Crystal record: TaFe6Ga (P4/mmm)

The starting structure is a guess, made by putting other elements into another crystal's structure, and relaxing or resizing it with learned potentials.

VASP relaxed the cell in PBEsol, with PBE PAW potentials (Fe, Ga_d, Ta_pv), a 450 eV cutoff, Gaussian smearing of 0.1 eV. That geometry also served for r2SCAN (VASP) and TM (VASP).

Computing times, on virtual CPUs of a shared AMD EPYC server
Method | k-points | One run
PBEsol (VASP) | 11×11×5 | not given
r2SCAN (VASP) | 11×11×5 | not given
TM (VASP) | 11×11×5 | not given
PBEsol+DMFT (w2dynamics) | 14×14×6 | 20 min on 8 CPUs
One run is the wall time to compute the 8-atom cell from scratch, at fixed geometry with those k-points, plus any analysis of its bands, orbitals and charges, which differs between methods. DMFT's k-points and times are for primitive cells, which can have fewer atoms, and one run covers its bands and all the iterations of its loop.

TM is Tao and Mo's meta-GGA, which comes from an expansion of the density matrix. The density of states is a broadened average over interpolated bands, and can be 20% or more from the value at the Fermi level itself. The spins were started parallel, and another order may lie lower.

Property | PBEsol | r2SCAN | TM
Formation energy (eV/atom) | −0.093 | n/a | n/a
Spin moment per atom (μB) | 1.42 | 1.53 | 1.46
Volume per atom (Å³) | 11.96 | n/a | n/a
Density of states at E_F (states/eV per atom) | 0.75 | 0.42 | 0.53

It has no band gap in PBEsol, and the states at the Fermi level are mainly Fe d. The machine-learned potential SevenNet-0 has no result, as it relaxes the parent to another structure. Dynamical mean-field theory (PBEsol+DMFT in w2dynamics; U = 6.6 eV and J = 0.82 eV on Fe d) describes the paramagnet at 600 K. Such results depend on U and J. The paramagnet is a metal whose carriers scatter off the localised d electrons of Fe, so no mass enhancement is given. It has unscreened d moments of up to 1.6 μB.

data_TaFe6Ga
_symmetry_space_group_name_H-M 'P4/mmm'
_symmetry_Int_Tables_number 123
_cell_length_a 3.55
_cell_length_b 3.55
_cell_length_c 7.591
_cell_angle_alpha 90
_cell_angle_beta 90
_cell_angle_gamma 90
loop_
_atom_site_label
_atom_site_fract_x
_atom_site_fract_y
_atom_site_fract_z
Fe1 0.5 0.5 0
Fe2 0.5 0.5 0.5
Fe3 0 0.5 0.2617
Ga1 0 0 0.5
Ta1 0 0 0